Relaxed structures: Hf2TaSi2

In Hf2TaSi2, every Ta atom was replaced by V or Ge. Each began in the structure of Hf2TaSi2, and the atoms and the lattice relaxed within its symmetry.

Hf2TaSi2 (P4/mbm), relaxed in PBEsol (VASP):
{"group": "P4/mbm", "cell": {"a": 6.775, "c": 3.661}, "sites": [["Hf", "4g", 0.1748, 0.6748, 0], ["Si", "4h", 0.1257, 0.3743, 0.5], ["Ta", "2b", 0, 0, 0.5]]}

Hf2TaSi2 (P4/mbm), relaxed in OFR2 (VASP):
{"group": "P4/mbm", "cell": {"a": 6.774, "c": 3.673}, "sites": [["Hf", "4g", 0.1747, 0.6747, 0], ["Si", "4h", 0.1257, 0.3743, 0.5], ["Ta", "2b", 0, 0, 0.5]]}

Hf2VSi2 (P4/mbm), relaxed in PBEsol (VASP):
{"group": "P4/mbm", "cell": {"a": 6.562, "c": 3.739}, "sites": [["Hf", "4g", 0.1748, 0.6748, 0], ["Si", "4h", 0.129, 0.371, 0.5], ["V", "2b", 0, 0, 0.5]]}

Hf2VSi2 (P4/mbm), relaxed in OFR2 (VASP):
{"group": "P4/mbm", "cell": {"a": 6.566, "c": 3.744}, "sites": [["Hf", "4g", 0.175, 0.675, 0], ["Si", "4h", 0.1286, 0.3714, 0.5], ["V", "2b", 0, 0, 0.5]]}

Hf2GeSi2 (P4/mbm), unstable to distortion according to a learned potential, relaxed in PBEsol (VASP):
{"group": "P4/mbm", "cell": {"a": 6.742, "c": 3.716}, "sites": [["Ge", "2b", 0, 0, 0.5], ["Hf", "4g", 0.1782, 0.6782, 0], ["Si", "4h", 0.1229, 0.3771, 0.5]]}

Hf2GeSi2 (P4/mbm), unstable to distortion according to a learned potential, relaxed in OFR2 (VASP):
{"group": "P4/mbm", "cell": {"a": 6.75, "c": 3.714}, "sites": [["Ge", "2b", 0, 0, 0.5], ["Hf", "4g", 0.1793, 0.6793, 0], ["Si", "4h", 0.1223, 0.3777, 0.5]]}
